Relaxed crystal structures

K2CrCl4 (P4/mmm), relaxed in r2SCAN+U+rVV10:
{"group": "P4/mmm", "cell": {"a": 7.14, "c": 3.962}, "sites": [["K", "2e", 0, 0.5, 0.5], ["Cr", "1a", 0, 0, 0], ["Cl", "4j", 0.2329, 0.2329, 0]]}

Rb3CrCl5 (C2/c), relaxed in r2SCAN+U+rVV10:
{"group": "C2/c", "cell": {"a": 15.829, "b": 8.901, "c": 7.393, "beta": 90.28}, "sites": [["Rb", "4e", 0, -0.4314, 0.25], ["Rb", "8f", 0.2113, 0.2024, 0.2334], ["Cr", "4a", 0, 0, 0], ["Cl", "4e", 0, 0.1827, 0.25], ["Cl", "8f", 0.1077, -0.1218, 0.3399], ["Cl", "8f", 0.3365, -0.023, 0.0008]]}

K3CrI3Cl2 (C2/c), relaxed in r2SCAN+U+rVV10:
{"group": "C2/c", "cell": {"a": 15.999, "b": 10.181, "c": 7.494, "beta": 88.46}, "sites": [["K", "4e", 0, -0.4397, 0.25], ["K", "8f", 0.2262, 0.1506, 0.2635], ["Cr", "4a", 0, 0, 0], ["I", "4e", 0, 0.1987, 0.25], ["I", "8f", 0.1195, -0.133, 0.3023], ["Cl", "8f", 0.3467, -0.0581, 0.0466]]}
